Relaxed surfaces of Ra2GeO4 (Pbam)

Miller indices refer to the conventional cell with roughly a = 7.8 Å, b = 22.0 Å, c = 6.0 Å. A slab's termination, or an adsorbate's site, needn't be the most stable one. Unless it was free, the lattice is the bulk crystal's, which may come from another functional.

A (001) slab (16 Ge, 64 O and 32 Ra atoms), relaxed in r2SCAN with the first 48 atoms held:
112
Lattice="7.8564 0 0 0 21.7746 0 0 0 27.7755" pbc="T T F"
O 2.108 1.494 12.379
Ra 4.941 1.854 12.379
Ge 0.404 1.964 12.379
O 0.101 3.725 12.379
Ra 2.436 4.912 12.379
Ra 6.364 5.975 12.379
O 4.029 7.162 12.379
Ge 4.332 8.924 12.379
Ra 1.013 9.033 12.379
O 6.036 9.393 12.379
O 1.82 12.381 12.379
Ra 6.844 12.742 12.379
Ge 3.525 12.851 12.379
O 3.828 14.612 12.379
Ra 1.493 15.8 12.379
Ra 5.421 16.862 12.379
O 7.756 18.05 12.379
Ge 7.453 19.811 12.379
Ra 2.915 19.92 12.379
O 5.749 20.281 12.379
O 7.407 1.479 13.845
O 3.478 9.408 13.845
O 4.378 12.366 13.845
O 0.45 20.296 13.845
O 4.777 4.13 13.931
O 0.848 6.758 13.931
O 7.008 15.017 13.931
O 3.08 17.645 13.931
Ra 1.764 0.518 15.365
O 4.302 1.688 15.365
Ge 4.001 3.437 15.365
Ra 7.443 3.824 15.365
O 2.297 3.855 15.365
O 6.225 7.033 15.365
Ra 3.515 7.063 15.365
Ge 0.073 7.451 15.365
O 0.374 9.2 15.365
Ra 5.693 10.369 15.365
Ra 2.164 11.406 15.365
O 7.482 12.575 15.365
Ge 7.784 14.324 15.365
O 1.631 14.742 15.365
Ra 4.342 14.711 15.365
O 5.559 17.92 15.365
Ra 0.413 17.95 15.365
Ge 3.855 18.338 15.365
O 3.554 20.087 15.365
Ra 6.092 21.256 15.365
O 5.013 4.161 8.183
O 1.085 6.727 8.183
O 6.771 15.048 8.183
O 2.843 17.614 8.183
Ra 7.592 4.352 9.182
Ra 3.663 6.536 9.182
Ra 4.193 15.239 9.182
Ra 0.265 17.423 9.182
Ge 4.123 3.317 9.41
O 2.359 3.563 9.397
O 6.287 7.325 9.397
Ge 0.195 7.57 9.41
Ge 7.661 14.204 9.41
O 1.569 14.45 9.397
O 5.497 18.212 9.397
Ge 3.733 18.458 9.41
Ra 1.89 0.649 9.631
O 4.39 1.571 9.64
O 0.462 9.316 9.64
Ra 5.818 10.238 9.631
Ra 2.038 11.536 9.631
O 7.394 12.458 9.64
O 3.466 20.204 9.64
Ra 5.966 21.126 9.631
O 7.455 1.467 10.87
O 4.699 4.161 10.892
O 0.771 6.726 10.892
O 3.527 9.42 10.87
O 4.33 12.354 10.87
O 7.085 15.049 10.892
O 3.157 17.613 10.892
O 0.401 20.308 10.87
O 7.436 1.516 16.858
O 4.788 4.065 16.852
O 0.86 6.822 16.852
O 3.507 9.371 16.858
O 4.349 12.403 16.858
O 6.996 14.953 16.852
O 3.068 17.709 16.852
O 0.421 20.259 16.858
O 0.239 3.894 18.076
O 4.167 6.994 18.076
O 3.689 14.781 18.076
O 7.617 17.881 18.076
O 2.142 1.654 18.244
Ra 2.569 4.828 18.183
Ra 6.498 6.059 18.183
O 6.071 9.233 18.244
O 1.786 12.541 18.244
Ra 1.359 15.716 18.183
Ra 5.287 16.946 18.183
O 5.714 20.121 18.244
Ge 0.425 2.112 18.339
Ge 4.353 8.775 18.339
Ge 3.503 13 18.339
Ge 7.432 19.662 18.339
Ra 5.144 1.469 18.356
Ra 1.215 9.418 18.356
Ra 6.641 12.356 18.356
Ra 2.713 20.306 18.356
O 7.23 1.767 19.659
O 3.302 9.12 19.659
O 4.555 12.654 19.659
O 0.627 20.008 19.659

A (132) slab (40 Ge, 160 O and 80 Ra atoms), relaxed in r2SCAN with the first 98 atoms held:
280
Lattice="16.8091 0 0 -5.2231 23.3287 0 0 0 29.1305" pbc="T T F"
O 14.648 4.061 12.318
Ra -0.034 15.313 12.29
Ra 9.879 22.569 12.307
O 8.691 1.241 12.37
O 6.263 4.08 12.366
Ge 6.74 7.79 12.424
O 7.773 15.55 12.442
O 0.328 1.281 12.473
Ra -0.392 6.268 12.492
O 2.791 15.841 12.617
O 1.604 21.564 12.641
O 1.281 3.981 12.69
O 11.215 15.859 12.664
Ge 11.779 19.558 12.692
O 3.155 1.703 12.803
Ra 5.401 16.965 12.864
Ra 9.088 3.907 12.962
O -2.683 16.01 13.1
Ra 11.43 0.733 13.228
Ge 1.562 2.31 13.218
Ge 7.491 13.956 13.17
Ge 11.163 9.708 13.308
Ra 1.295 11.285 13.297
O 10.185 19.337 13.425
Ge 0.011 21.391 13.356
Ra 3.638 8.112 13.564
O 9.571 10.316 13.723
Ra 2.102 18.382 13.662
O 11.445 8.038 13.836
Ge 12.533 15.789 13.834
O 5.899 13.783 13.885
O -3.712 19.488 13.862
O 4.712 19.507 13.909
Ra 13.118 5.75 14.034
Ge 5.986 4.228 14.101
O 12.398 10.737 14.053
O -0.27 19.797 14.084
O 6.463 7.939 14.16
O 14.887 7.957 14.207
O 4.035 10.777 14.156
Ra -2.377 12.778 14.218
Ra 7.537 20.034 14.236
O 8.726 13.691 14.412
Ra -3.206 22.192 14.358
Ra 15.154 2.387 14.498
O 4.393 4.883 14.498
O -0.887 10.475 14.498
O 0.363 13.731 14.515
O 6.269 2.545 14.633
O 0.989 8.137 14.633
Ra 7.037 10.633 14.632
O 12.25 14.184 14.566
O 4.718 22.165 14.564
O -0.205 22.618 14.615
O 8.242 22.658 14.718
Ra 3.365 14.157 14.772
Ra 7.758 0.242 14.912
O 7.304 5.063 14.923
Ra 9.431 16.314 14.895
O 1.346 2.243 14.975
O -1.081 5.081 14.971
Ge -0.604 8.792 15.029
O 0.429 16.551 15.047
O 9.793 2.283 15.078
Ra 9.073 7.27 15.097
O 12.256 16.842 15.221
O 11.069 22.566 15.246
O 10.746 4.982 15.295
O 3.871 16.86 15.269
Ge 4.434 20.559 15.297
O 12.62 2.704 15.408
Ra -1.944 17.966 15.469
Ra 1.744 4.908 15.567
O 6.782 17.012 15.705
Ra 4.086 1.735 15.833
Ge 11.027 3.311 15.823
Ge 0.147 14.957 15.774
Ge 3.819 10.71 15.913
Ra 10.76 12.287 15.902
O 2.841 20.338 16.03
Ge 9.476 22.393 15.961
Ra 13.103 9.113 16.169
O 2.227 11.317 16.328
Ra 11.567 19.384 16.267
O 4.101 9.039 16.44
Ge 5.189 16.791 16.439
O -1.445 14.784 16.489
O -2.632 20.508 16.514
O 5.753 20.49 16.466
Ra 5.774 6.752 16.639
Ge 15.451 5.229 16.706
O 5.054 11.739 16.658
O 9.195 20.799 16.688
O -0.881 8.94 16.765
O 7.543 8.958 16.812
O 13.5 11.778 16.761
Ra 7.088 13.78 16.823
Ra 0.193 21.036 16.84
Ge 5.095 12.088 8.043
Ra -0.773 9.189 8.411
Ge 8.899 7.568 8.539
O 7.259 7.962 8.506
Ra 1.717 5.923 8.578
Ge 10.596 13.778 8.567
Ra 0.1 16.478 8.673
O 2.494 17.667 8.665
O 11.05 17.785 8.745
O 3.667 0.705 8.791
O 9.333 5.937 8.752
O 3.696 11.396 8.817
O 10.079 8.746 8.873
Ra 5.197 18.245 8.884
O 4.129 6.063 9.032
O 1.807 8.579 8.954
Ge 3.579 2.349 9.15
Ra 11.102 3.803 9.055
Ra 12.249 10.664 9.109
O 2.101 3.207 9.194
O -1.632 11.557 9.197
O 6.389 11.715 9.177
O 7.133 16.825 9.25
Ra 11.662 19.989 9.157
O 12.713 5.884 9.261
O 13.789 8.535 9.348
O -1.055 6.468 9.395
Ra 4.758 8.554 9.42
O 10.102 12.289 9.385
O -2.007 17.646 9.365
Ra 12.9 0.038 9.539
O 6.229 20.635 9.502
O -2.65 20.769 9.491
Ra 0.332 21.943 9.526
Ra 1.305 12.251 9.683
O 2.142 20.269 9.68
O 15.975 0.159 9.793
O 13.512 2.841 9.784
Ra 6.769 5.105 9.824
Ge 14.066 6.813 9.824
O -1.499 14.463 9.812
Ra 7.233 14.452 9.766
O 10.146 14.922 9.823
O 4.929 3.036 9.908
O 7.535 0.368 10.011
O 1.746 14.828 10.05
O 10.505 0.933 10.158
O 8.687 3.129 10.243
Ra 12.856 16.101 10.213
Ge 2.2 18.586 10.152
Ra -0.57 2.646 10.258
O 9.079 20.492 10.255
Ge -1.945 12.86 10.383
Ge 8.845 1.39 10.579
Ra 8.504 10.452 10.558
Ra -3.418 22.97 10.588
Ge 1.657 8.661 10.718
O 4.712 14.701 10.719
Ge 7.404 20.374 10.783
O 13.178 12.704 10.899
Ra 9.34 17.466 10.924
O 0.743 17.977 10.959
Ra 11.059 7.108 11.074
O 0.069 9.316 11.068
Ge 3.051 14.757 11.241
O 3.65 18.513 11.168
O 1.951 7.018 11.309
O 12.109 18.514 11.318
O 2.87 9.715 11.438
Ge 13.33 3.188 11.515
O 11.381 9.787 11.538
Ra -1.873 19.132 11.518
Ra 4.029 21.302 11.492
Ra 3.645 4.841 11.627
O 5.398 6.948 11.647
O 13.869 6.992 11.59
Ra 4.946 11.821 11.67
O 7.073 18.912 11.7
O -0.85 12.531 11.761
O 11.752 3.907 11.876
O 6.441 9.466 11.868
O 7.711 12.72 11.915
O 7.163 21.794 11.864
Ra 5.762 1.354 12.03
O 8.321 7.128 11.992
O 2.632 13.141 11.952
O -4.728 21.173 11.996
O 13.64 1.54 12.121
Ra 14.382 9.658 12.084
Ra 10.723 13.253 12.143
O -1.148 21.783 12.054
Ra 7.809 3.362 17.047
O 8.55 11.48 17.01
Ra 6.244 23.095 16.987
O 13.87 5.892 17.139
Ra -0.38 11.666 17.1
O 1.307 14.566 17.077
O 4.886 15.175 17.135
O 14.479 0.3 17.216
O -2.473 23.207 17.178
O 15.75 3.554 17.262
O 10.438 9.113 17.255
O 9.805 14.555 17.267
O 6.232 0.489 17.369
O 9.895 17.436 17.43
Ra 0.435 1.199 17.46
O 8.322 6.028 17.54
O -0.017 6.072 17.484
Ra 1.737 8.179 17.503
O 10.81 3.232 17.593
Ge 8.86 9.832 17.615
Ra 12.939 15.047 17.639
Ra 2.032 17.217 17.612
O 2.511 3.305 17.692
O 3.431 6.002 17.822
O 4.859 17.835 17.813
Ge -2.893 21.592 17.89
O -3.491 17.835 17.962
O 5.313 3.704 18.063
Ra 11.132 5.912 18.057
O 9.012 0.316 18.231
O -0.585 18.371 18.172
Ra 7.627 18.883 18.207
Ge 9.563 15.974 18.348
Ge 3.724 4.359 18.413
O -4.554 21.647 18.411
Ra 3.576 13.379 18.543
Ra 13.687 2.568 18.572
Ge 13.345 11.629 18.551
Ge 7.327 0.16 18.748
O 13.504 9.891 18.888
Ra 5.951 10.374 18.873
O 7.888 15.857 18.876
Ra 4.112 20.248 18.918
O 11.686 12.087 18.973
Ge -2.041 17.762 18.979
O -2.154 12.652 19.12
O -1.587 21.52 19.08
O 0.453 9.984 19.222
Ge 8.124 6.207 19.306
Ra -1.388 7.915 19.307
O 8.678 10.179 19.346
O 6.216 12.861 19.338
O 6.821 21.427 19.307
O 1.658 21.885 19.318
Ra 4.076 0.769 19.448
Ra 9.735 21.896 19.364
O -1.983 16.079 19.45
Ra 9.291 12.982 19.592
Ra -0.174 14.406 19.604
O 2.808 15.58 19.639
O 10.739 15.713 19.628
O 12.088 0.731 19.746
Ra 0.623 4.466 19.71
O 6.436 6.552 19.735
O 8.401 4.485 19.783
O 2.165 18.703 19.765
O 7.013 1.463 19.934
O 9.478 7.136 19.87
O 3.281 9.813 19.937
O 9.835 19.524 19.881
O 15.801 1.305 19.954
Ra 9.942 2.356 20.022
Ge 1.803 10.671 19.981
Ra 5.306 16.36 19.974
O 1.252 6.957 20.098
Ra 11.088 9.217 20.075
O 3.575 4.441 20.176
Ra 11.771 18.104 20.246
O 1.686 1.624 20.314
O 12.112 4.274 20.257
O 1.715 12.315 20.34
O 12.858 7.083 20.378
O 5.917 18.564 20.386
O -2.336 18.682 20.466
Ra 0.059 19.871 20.457
O 14.932 5.058 20.625
Ge 13.292 5.452 20.592
Ra 3.665 7.097 20.553
Ge 6.372 22.57 20.564
Ra 6.155 3.831 20.719
Ge 0.287 0.932 21.088

A (132) slab (40 Ge, 160 O and 80 Ra atoms), relaxed in r2SCAN with the first 98 atoms held:
280
Lattice="16.8091 0 0 -5.2231 23.3287 0 0 0 29.1305" pbc="T T F"
O 14.648 4.061 12.318
Ra -0.034 15.313 12.29
Ra 9.879 22.569 12.307
O 8.691 1.241 12.37
O 6.263 4.08 12.366
Ge 6.74 7.79 12.424
O 7.773 15.55 12.442
O 0.328 1.281 12.473
Ra -0.392 6.268 12.492
O 2.791 15.841 12.617
O 1.604 21.564 12.641
O 1.281 3.981 12.69
O 11.215 15.859 12.664
Ge 11.779 19.558 12.692
O 3.155 1.703 12.803
Ra 5.401 16.965 12.864
Ra 9.088 3.907 12.962
O -2.683 16.01 13.1
Ra 11.43 0.733 13.228
Ge 1.562 2.31 13.218
Ge 7.491 13.956 13.17
Ge 11.163 9.708 13.308
Ra 1.295 11.285 13.297
O 10.185 19.337 13.425
Ge 0.011 21.391 13.356
Ra 3.638 8.112 13.564
O 9.571 10.316 13.723
Ra 2.102 18.382 13.662
O 11.445 8.038 13.836
Ge 12.533 15.789 13.834
O 5.899 13.783 13.885
O -3.712 19.488 13.862
O 4.712 19.507 13.909
Ra 13.118 5.75 14.034
Ge 5.986 4.228 14.101
O 12.398 10.737 14.053
O -0.27 19.797 14.084
O 6.463 7.939 14.16
O 14.887 7.957 14.207
O 4.035 10.777 14.156
Ra -2.377 12.778 14.218
Ra 7.537 20.034 14.236
O 8.726 13.691 14.412
Ra -3.206 22.192 14.358
Ra 15.154 2.387 14.498
O 4.393 4.883 14.498
O -0.887 10.475 14.498
O 0.363 13.731 14.515
O 6.269 2.545 14.633
O 0.989 8.137 14.633
Ra 7.037 10.633 14.632
O 12.25 14.184 14.566
O 4.718 22.165 14.564
O -0.205 22.618 14.615
O 8.242 22.658 14.718
Ra 3.365 14.157 14.772
Ra 7.758 0.242 14.912
O 7.304 5.063 14.923
Ra 9.431 16.314 14.895
O 1.346 2.243 14.975
O -1.081 5.081 14.971
Ge -0.604 8.792 15.029
O 0.429 16.551 15.047
O 9.793 2.283 15.078
Ra 9.073 7.27 15.097
O 12.256 16.842 15.221
O 11.069 22.566 15.246
O 10.746 4.982 15.295
O 3.871 16.86 15.269
Ge 4.434 20.559 15.297
O 12.62 2.704 15.408
Ra -1.944 17.966 15.469
Ra 1.744 4.908 15.567
O 6.782 17.012 15.705
Ra 4.086 1.735 15.833
Ge 11.027 3.311 15.823
Ge 0.147 14.957 15.774
Ge 3.819 10.71 15.913
Ra 10.76 12.287 15.902
O 2.841 20.338 16.03
Ge 9.476 22.393 15.961
Ra 13.103 9.113 16.169
O 2.227 11.317 16.328
Ra 11.567 19.384 16.267
O 4.101 9.039 16.44
Ge 5.189 16.791 16.439
O -1.445 14.784 16.489
O -2.632 20.508 16.514
O 5.753 20.49 16.466
Ra 5.774 6.752 16.639
Ge 15.451 5.229 16.706
O 5.054 11.739 16.658
O 9.195 20.799 16.688
O -0.881 8.94 16.765
O 7.543 8.958 16.812
O 13.5 11.778 16.761
Ra 7.088 13.78 16.823
Ra 0.193 21.036 16.84
Ge 5.096 12.064 8.03
Ra -0.771 9.176 8.411
Ge 8.897 7.56 8.541
O 7.258 7.955 8.506
Ra 1.718 5.922 8.575
Ge 10.583 13.786 8.595
Ra 0.115 16.432 8.647
O 2.488 17.673 8.655
O 3.65 0.72 8.758
O 9.33 5.929 8.753
O 3.691 11.404 8.82
O 11.135 17.705 8.813
O 10.078 8.737 8.877
Ra 5.199 18.252 8.878
O 4.13 6.047 9.034
O 1.812 8.577 8.956
Ge 3.575 2.359 9.138
Ra 11.099 3.797 9.055
Ra 12.256 10.65 9.105
O 2.098 3.218 9.197
O -1.639 11.53 9.202
O 6.386 11.703 9.172
O 7.157 16.827 9.246
Ra 11.615 20.085 9.165
O 12.712 5.873 9.264
O 13.791 8.52 9.344
O 10.109 12.257 9.339
O -1.053 6.454 9.399
Ra 4.762 8.554 9.425
O -2.001 17.596 9.386
Ra 12.905 0.044 9.545
O 6.217 20.637 9.509
O -2.552 20.831 9.511
Ra 0.287 21.936 9.492
Ra 1.306 12.246 9.685
O 2.101 20.26 9.691
O 15.962 0.146 9.811
O 13.513 2.84 9.785
Ra 6.766 5.1 9.824
Ge 14.067 6.802 9.826
O -1.472 14.429 9.8
Ra 7.219 14.451 9.765
O 4.927 3.027 9.911
O 10.115 14.87 9.889
O 7.537 0.363 10.012
O 1.757 14.822 10.045
Ge 2.189 18.572 10.148
O 10.505 0.937 10.157
O 8.684 3.129 10.243
Ra 12.866 16.09 10.215
O 9.067 20.509 10.236
Ra -0.567 2.652 10.262
Ge -1.943 12.84 10.383
Ge 8.843 1.39 10.578
Ra 8.503 10.451 10.553
Ra -3.388 22.983 10.608
Ge 1.66 8.657 10.719
O 4.716 14.707 10.728
Ge 7.399 20.376 10.784
O 13.178 12.699 10.894
Ra 9.353 17.446 10.919
O 0.743 17.945 10.962
Ra 11.059 7.105 11.076
O 0.068 9.303 11.069
Ge 3.054 14.756 11.243
O 3.644 18.515 11.161
O 1.955 7.014 11.309
O 12.115 18.533 11.304
O 2.87 9.714 11.439
Ge 13.33 3.189 11.515
O 11.38 9.786 11.538
Ra -1.87 19.136 11.489
Ra 4.005 21.31 11.469
Ra 3.645 4.836 11.63
O 5.398 6.947 11.647
O 13.868 6.987 11.591
Ra 4.948 11.82 11.667
O 7.088 18.91 11.7
O -0.856 12.509 11.767
O 11.751 3.906 11.877
O 6.441 9.465 11.865
O 7.712 12.718 11.917
O 7.165 21.794 11.868
Ra 5.765 1.344 12.029
O 8.321 7.127 11.992
O 2.634 13.141 11.955
O -4.73 21.177 11.993
O 13.64 1.54 12.122
Ra 14.384 9.656 12.084
O -1.149 21.798 12.062
Ra 10.723 13.241 12.152
Ra 7.807 3.364 17.047
O 8.551 11.48 17.008
Ra 6.244 23.108 16.978
O 13.87 5.893 17.138
Ra -0.384 11.676 17.102
O 1.307 14.55 17.069
O 4.889 15.172 17.138
O 14.478 0.302 17.214
O -2.476 23.208 17.176
O 15.749 3.555 17.265
O 10.439 9.114 17.254
O 9.802 14.555 17.262
O 6.238 0.511 17.363
O 9.88 17.438 17.431
Ra 0.434 1.2 17.464
O 8.323 6.033 17.539
O -0.017 6.073 17.484
Ra 1.737 8.184 17.501
O 10.811 3.234 17.593
Ge 8.861 9.831 17.615
Ra 2.028 17.213 17.642
O 2.511 3.306 17.692
Ra 12.962 15.039 17.661
O 3.426 6.006 17.822
O 4.852 17.816 17.827
Ge -2.895 21.593 17.887
O -3.486 17.834 17.969
O 5.313 3.717 18.062
Ra 11.131 5.915 18.055
O 9.013 0.321 18.237
O -0.585 18.403 18.169
Ra 7.615 18.903 18.212
Ge 9.569 15.972 18.347
Ge 3.722 4.363 18.411
O -4.557 21.641 18.403
Ra 3.546 13.365 18.522
Ra 13.687 2.569 18.578
Ge 13.347 11.63 18.552
Ge 7.325 0.18 18.748
O 13.507 9.891 18.888
Ra 5.949 10.368 18.869
O 7.9 15.84 18.895
Ra 4.101 20.259 18.916
O 11.686 12.083 18.973
Ge -2.03 17.777 18.983
O -2.156 12.657 19.119
O -1.598 21.527 19.085
O 0.455 9.993 19.22
O 6.852 21.478 19.241
Ge 8.123 6.218 19.304
Ra -1.385 7.92 19.306
O 8.678 10.18 19.345
O 6.228 12.874 19.32
O 1.63 21.92 19.33
Ra 4.075 0.774 19.446
O -1.943 16.089 19.439
Ra 9.749 21.898 19.365
Ra 9.286 12.976 19.586
Ra -0.129 14.413 19.638
O 2.711 15.517 19.62
O 10.75 15.711 19.621
Ra 0.619 4.465 19.705
O 6.435 6.565 19.731
O 2.159 18.753 19.744
O 12.081 0.763 19.792
O 8.399 4.5 19.787
O 7.02 1.49 19.929
O 9.478 7.147 19.867
O 3.283 9.802 19.933
O 9.81 19.521 19.884
O 15.804 1.317 19.958
Ra 9.935 2.37 20.026
Ge 1.806 10.661 19.992
Ra 5.353 16.264 19.965
O 1.251 6.973 20.097
Ra 11.092 9.223 20.076
O 3.569 4.443 20.175
O 1.69 1.616 20.31
O 12.113 4.283 20.254
Ra 11.768 18.097 20.252
O 5.832 18.644 20.318
O 12.861 7.091 20.378
O 1.731 12.3 20.372
O -2.33 18.675 20.475
Ra 0.043 19.916 20.484
Ge 6.384 22.563 20.536
O 14.933 5.065 20.624
Ge 13.293 5.46 20.589
Ra 3.664 7.098 20.555
Ra 6.153 3.844 20.719
Ge 0.285 0.956 21.101

A (221) slab (32 Ge, 128 O and 64 Ra atoms), relaxed in r2SCAN with the first 92 atoms held:
224
Lattice="14.2943 0 0 -4.318 22.7423 0 0 0 29.5805" pbc="T T F"
Ge -0.892 16.224 12.33
O 5.246 2.865 12.373
O 0.802 16.715 12.381
O 9.177 20.006 12.434
Ra 1.597 22.242 12.421
O 0.307 19.764 12.515
Ge 11.09 10.417 12.582
Ra 0.15 11.926 12.689
Ge 9.011 21.753 12.698
O -3.659 22.457 12.764
Ra 4.953 6.188 12.91
Ra 8.079 8.655 12.944
O 9.466 11.04 12.916
Ge 1.711 4.658 12.975
Ra 7.297 12.944 12.995
Ra 4.21 10.671 13.082
O 0.017 5.096 13.204
O 2.961 8.176 13.235
Ra 10.16 17.462 13.229
Ra 2.794 18.551 13.209
Ra 9.975 0.328 13.443
Ra 13.062 2.6 13.356
O 7.806 2.231 13.523
Ra 9.193 4.616 13.494
Ra 12.319 7.084 13.529
Ge 1.267 8.613 13.463
Ra 2.828 1.345 13.75
O 2.319 13.557 13.674
Ge 3.943 14.26 13.74
Ge 6.182 2.854 13.857
O -1.647 16.25 13.923
Ra 11.357 13.772 14.017
O 3.777 16.008 14.004
O 12.027 10.407 14.065
O -2.142 19.299 14.057
Ge -0.448 19.79 14.109
O 1.434 10.226 14.214
O 7.478 16.137 14.244
O 8.24 22.002 14.273
O -0.615 21.549 14.375
O 2.647 4.697 14.474
O 6.873 10.548 14.549
O 6.348 4.456 14.602
Ra 7.034 19.538 14.564
O 3.087 21.617 14.598
O 11.772 4.614 14.803
O 0.512 7.711 14.777
O 5.411 1.776 15.031
O 5.936 7.868 14.978
O 4.879 13.45 14.982
Ra 0.932 15.529 15.016
O 9.637 7.627 15.107
O 8.581 13.518 15.206
O -0.274 13.064 15.307
O 0.488 18.929 15.336
O 10.85 2.098 15.367
O 0.257 1.918 15.515
Ge 8.414 15.277 15.472
O 10.108 15.768 15.523
O 4.189 19.059 15.577
Ra -3.391 21.294 15.563
Ge 6.102 9.47 15.724
O 9.613 18.817 15.657
Ra 9.457 10.979 15.831
Ge 4.023 20.806 15.84
O 5.647 21.51 15.906
Ge 11.017 3.711 16.117
Ra -0.035 5.24 16.052
Ra 3.091 7.708 16.086
O 4.478 10.093 16.058
Ra 2.309 11.997 16.138
Ra -0.778 9.724 16.225
O 9.324 4.149 16.346
O 12.267 7.229 16.377
Ra 5.172 16.515 16.371
Ra -2.194 17.604 16.351
Ra 8.074 1.653 16.498
Ra 4.205 3.669 16.636
Ge 10.573 7.666 16.605
Ra 0.669 22.123 16.585
O 2.818 1.284 16.665
Ra 7.331 6.137 16.671
O 11.625 12.609 16.816
Ra 12.134 0.398 16.892
Ge -1.045 13.313 16.882
Ge 1.194 1.907 16.999
O -1.211 15.06 17.146
O 7.659 15.303 17.066
O 7.038 9.459 17.207
Ra 6.369 12.825 17.159
O 7.164 18.352 17.199
Ge 8.858 18.842 17.251
Ra 2.647 20.945 8.343
O 2.868 18.321 8.386
O 7.337 6.593 8.568
O 2.887 0.993 8.829
O 1.357 9.817 8.871
O 2.633 12.679 8.901
O 5.268 9.986 9.027
O 4.118 15.546 9.078
O 6.286 3.973 9.247
Ra 5.172 13.015 9.165
O 9.878 14.502 9.199
O 5.397 21.028 9.246
O 10.25 3.329 9.332
Ge 3.955 17.288 9.324
O -0.149 20.946 9.337
Ra 10.952 0.717 9.521
Ra 9.456 7.062 9.642
Ge 1.691 11.403 9.584
O 5.575 17.911 9.606
O 5.696 0.551 9.733
Ge 6.519 5.65 9.743
Ge -0.288 22.694 9.658
O 0.026 12.041 9.909
Ra -1.963 14.082 9.854
Ra 3.396 8.362 10.031
Ra -1.01 9.648 9.957
Ra 3.963 3.436 10.097
O 8.122 9.325 10.122
Ra 9.134 11.872 10.142
Ra 7.546 19.291 10.053
O 4.879 6.076 10.228
Ra 0.756 18.39 10.184
Ge 6.417 9.794 10.3
Ra 0.775 1.233 10.433
O 12.987 3.203 10.387
Ra 7.735 2.471 10.594
Ra -0.108 5.636 10.598
O 7.472 14.285 10.614
Ge 9.007 15.191 10.562
Ge 11.298 3.765 10.651
O 8.643 16.908 10.805
Ra 2.218 14.672 10.879
O 3.165 17.231 10.939
O 3.011 20.401 10.905
Ge 4.681 20.968 10.873
O 6.621 11.431 10.985
O -1.695 17.07 11.025
O 8.854 -0.001 11.116
O 11.448 5.47 11.135
O 7.619 5.668 11.246
O 2.378 11.04 11.191
O 3.311 0.042 11.324
O 11.776 11.505 11.339
O 8.232 22.587 11.342
Ra -2.189 20.385 11.492
O 2.353 5.525 11.589
O 5.686 8.845 11.63
Ra 5.939 16.282 11.732
O 10.964 8.816 11.826
O 10.638 2.797 12.003
O 0.193 8.458 12.041
O 9.961 14.598 11.959
O 4.654 13.94 12.145
O -0.764 14.462 12.05
O 5.711 20.218 12.088
O 1.489 3.03 12.216
O 10.795 9.294 17.365
O 3.312 21.127 17.436
O 12.091 3.866 17.539
O 2.255 14.849 17.493
O 8.73 20.605 17.53
O 1.646 9.527 17.578
O -1.995 20.469 17.621
O 1.32 3.508 17.754
Ra 2.027 18.784 17.849
O 6.598 3.48 17.95
O 9.931 6.799 17.992
Ra 10.155 14.682 18.088
O 0.508 0.82 18.242
O -0.266 12.48 18.238
O 4.665 6.656 18.335
O 8.973 12.283 18.257
O 9.906 1.284 18.389
O 0.836 6.855 18.446
O 3.43 12.326 18.465
O 5.663 0.893 18.596
O 4.801 17.835 18.642
O 9.661 17.996 18.555
Ge 3.285 14.099 18.708
O 4.955 14.666 18.675
Ra 5.748 20.394 18.701
O -0.677 18.159 18.775
Ge 0.986 8.559 18.93
Ra 12.392 6.688 18.982
Ra 4.549 9.853 18.986
Ge -1.041 19.875 19.018
O 0.494 20.781 18.966
Ra 11.509 11.091 19.148
O -0.703 9.121 19.193
Ge 5.867 2.531 19.281
Ra 3.15 0.452 19.439
O 7.405 6.248 19.352
Ra 7.21 16.677 19.396
O 4.162 3 19.459
Ra 8.888 3.962 19.549
Ra 8.321 8.888 19.483
Ra 0.42 15.776 19.527
Ra 13.294 2.677 19.623
O 12.258 0.284 19.671
Ra 9.929 20.985 19.726
Ge 5.765 6.674 19.837
O 6.588 11.774 19.847
Ra 2.828 5.262 19.939
Ge 8.254 12.373 19.922
Ge 10.593 0.921 19.997
O 2.391 17.156 19.974
Ra 1.332 11.607 20.059
O 2.034 8.995 20.248
O 8.115 14.121 20.244
O 5.998 8.351 20.333
O 2.569 14.039 20.334
Ge 4.011 17.779 20.257
O -1.912 20.564 20.382
Ra 2.794 22.052 20.416
O 3.848 19.521 20.503
O 7.016 2.338 20.553
O 10.927 2.508 20.709
O 5.333 22.388 20.68
O 9.398 11.331 20.752
O 4.947 5.731 21.013
Ra 5.319 14.121 21.237
O 5.098 16.746 21.194
